Relaxed surfaces of Re3Co (P63/mmc)

Miller indices refer to the conventional cell with roughly a = 5.4 Å, c = 4.3 Å. A slab's termination, or an adsorbate's site, needn't be the most stable one. Unless it was free, the lattice is the bulk crystal's, which may come from another functional.

A (0001) slab (6 Co and 18 Re atoms, net moment 5.6 μB), relaxed in r2SCAN:
24
Lattice="5.3748 0 0 -2.6874 4.6547 0 0 0 25.3475" pbc="T T F"
Co 0 3.103 7.244
Re 1.333 0.769 7.341
Re 4.042 0.769 7.341
Re 2.687 3.116 7.341
Re 0 1.555 9.393
Co 2.687 1.552 9.394
Re -1.34 3.877 9.393
Re 1.34 3.877 9.393
Re 1.349 0.779 11.624
Re 4.026 0.779 11.624
Co 0 3.103 11.593
Re 2.687 3.097 11.624
Re 0 1.558 13.724
Re -1.338 3.876 13.724
Re 1.338 3.876 13.724
Co 2.687 1.552 13.755
Re 1.347 0.778 15.954
Re 4.028 0.778 15.954
Co 0 3.103 15.954
Re 2.687 3.099 15.954
Re 0 1.539 18.007
Re -1.355 3.885 18.007
Re 1.355 3.885 18.007
Co 2.687 1.552 18.104

A (10-10) slab (6 Co and 18 Re atoms, net moment 4.2 μB), relaxed in r2SCAN:
24
Lattice="4.331 0 0 0 5.3748 0 0 0 26.9369" pbc="T T F"
Re 1.083 0 7.357
Co 1.083 2.687 7.39
Re 3.248 1.34 8.034
Re 3.248 4.034 8.034
Re 1.083 1.328 9.588
Re 1.083 4.047 9.588
Re 3.248 0 10.341
Co 3.248 2.687 10.359
Co 1.083 0 11.905
Re 1.083 2.687 11.936
Re 3.248 1.342 12.695
Re 3.248 4.033 12.695
Re 1.083 1.342 14.242
Re 1.083 4.033 14.242
Co 3.248 0 15.032
Re 3.248 2.687 15.001
Re 1.083 0 16.595
Co 1.083 2.687 16.577
Re 3.248 1.328 17.348
Re 3.248 4.047 17.348
Re 1.083 1.34 18.903
Re 1.083 4.034 18.903
Co 3.248 2.687 19.547
Re 3.248 0 19.58

A (20-21) slab (10 Co and 30 Re atoms, net moment 7 μB), relaxed in r2SCAN:
40
Lattice="5.3748 0 0 2.6874 9.8334 0 0 0 23.064" pbc="T T F"
Co 5.375 0.445 7.269
Re 4.015 5.436 7.339
Re 6.735 5.436 7.339
Re 2.688 0.743 7.38
Re 4.096 2.841 7.65
Re 2.687 7.695 7.637
Re 1.278 2.841 7.65
Co 5.375 7.613 7.694
Re 2.687 4.316 9.332
Re 4.048 9.268 9.29
Re 6.701 9.268 9.29
Co 5.375 4.343 9.357
Co 2.687 1.696 9.632
Re 5.375 1.713 9.623
Re 4.016 6.582 9.645
Re 6.734 6.582 9.645
Co 5.375 8.141 11.343
Re 2.687 8.168 11.335
Re 1.349 3.228 11.37
Re 4.025 3.228 11.37
Re 1.35 0.587 11.693
Re 4.025 0.587 11.694
Co 2.687 5.507 11.721
Re 5.375 5.48 11.729
Co 2.687 2.119 13.432
Re 5.375 2.102 13.441
Re 4.046 7.066 13.419
Re 6.703 7.066 13.419
Co 2.687 9.305 13.707
Re 5.375 9.332 13.732
Re 1.361 4.381 13.774
Re 4.014 4.38 13.774
Re 1.279 0.974 15.414
Re 4.096 0.974 15.414
Co 2.687 6.035 15.37
Re 5.375 5.954 15.427
Re 2.687 3.072 15.684
Re 4.047 8.213 15.725
Re 6.702 8.212 15.725
Co 5.374 3.371 15.795

A (30-31) slab (14 Co and 42 Re atoms, net moment 10.4 μB), relaxed in r2SCAN:
56
Lattice="5.3748 0 0 2.6874 13.8016 0 0 0 24.0184" pbc="T T F"
Re 4.024 8.976 7.365
Re 6.726 8.976 7.365
Re 2.688 11.227 7.377
Co 5.375 11.181 7.402
Co 5.375 4.007 8.001
Re 1.274 6.459 8.027
Re 4.101 6.459 8.027
Re 2.688 4.309 8.089
Co 2.687 1.634 8.649
Re 5.375 1.486 8.741
Re 4.04 13.037 8.714
Re 6.71 13.036 8.713
Re 2.687 8.161 9.486
Co 5.375 8.208 9.511
Re 4.009 10.456 9.476
Re 6.741 10.456 9.476
Re 5.375 5.645 10.145
Re 1.354 3.345 10.161
Re 4.021 3.344 10.161
Co 2.687 5.62 10.159
Re 1.341 0.765 10.897
Re 4.033 0.765 10.897
Co 5.375 12.238 10.92
Re 2.687 12.304 10.889
Re 4.025 7.388 11.655
Re 6.725 7.388 11.654
Co 2.687 9.705 11.674
Re 5.375 9.695 11.7
Co 2.687 2.527 12.344
Re 5.375 2.537 12.318
Re 1.35 4.843 12.364
Re 4.025 4.843 12.364
Re 4.033 11.466 13.122
Re 6.716 11.467 13.122
Re 5.375 13.729 13.129
Co 2.687 13.795 13.098
Co 2.687 6.612 13.859
Re 5.375 6.586 13.874
Re 4.02 8.887 13.858
Re 6.729 8.887 13.858
Re 1.366 1.776 14.542
Re 4.009 1.775 14.543
Co 5.375 4.024 14.507
Re 2.687 4.07 14.532
Re 5.375 10.745 15.277
Re 4.022 12.997 15.305
Re 6.727 12.997 15.305
Co 2.687 10.598 15.369
Re 2.687 7.922 15.93
Re 1.274 5.773 15.991
Re 4.101 5.773 15.991
Co 5.375 8.224 16.017
Re 2.687 1.005 16.641
Co 5.375 1.05 16.616
Re 1.351 3.256 16.654
Re 4.023 3.256 16.654
